Relaxed crystal structures

ErCu4Be (R3m), relaxed in r2SCAN:
{"group": "R3m", "cell": {"a": 4.9, "c": 11.481}, "sites": [["Er", "3a", 0, 0, 0], ["Cu", "3a", 0, 0, 0.2533], ["Cu", "9b", 0.1649, 0.8351, 0.4556], ["Be", "3a", 0, 0, 0.6178]]}

ErCu4Be (P-6m2), relaxed in r2SCAN:
{"group": "P-6m2", "cell": {"a": 4.987, "c": 3.835}, "sites": [["Er", "1a", 0, 0, 0], ["Be", "1c", "1/3", "2/3", 0], ["Cu", "1e", "2/3", "1/3", 0], ["Cu", "3k", 0.496, 0.504, 0.5]]}

NaCu3Sb2 (C2/m), relaxed in r2SCAN:
{"group": "C2/m", "cell": {"a": 15.969, "b": 4.13, "c": 7.86, "beta": 111.04}, "sites": [["Na", "4i", 0.1524, 0, 0.0632], ["Cu", "4i", 0.0379, 0, 0.3913], ["Cu", "4i", 0.3049, 0, 0.5281], ["Cu", "4i", 0.422, 0, 0.379], ["Sb", "4i", 0.1884, 0, 0.6882], ["Sb", "4i", 0.4658, 0, 0.7989]]}

NaCu3Sb2 (P-3m1), relaxed in r2SCAN:
{"group": "P-3m1", "cell": {"a": 4.093, "c": 8.415}, "sites": [["Na", "1a", 0, 0, 0], ["Cu", "1b", 0, 0, 0.5], ["Cu", "2d", "1/3", "2/3", 0.5893], ["Sb", "2d", "1/3", "2/3", 0.2727]]}
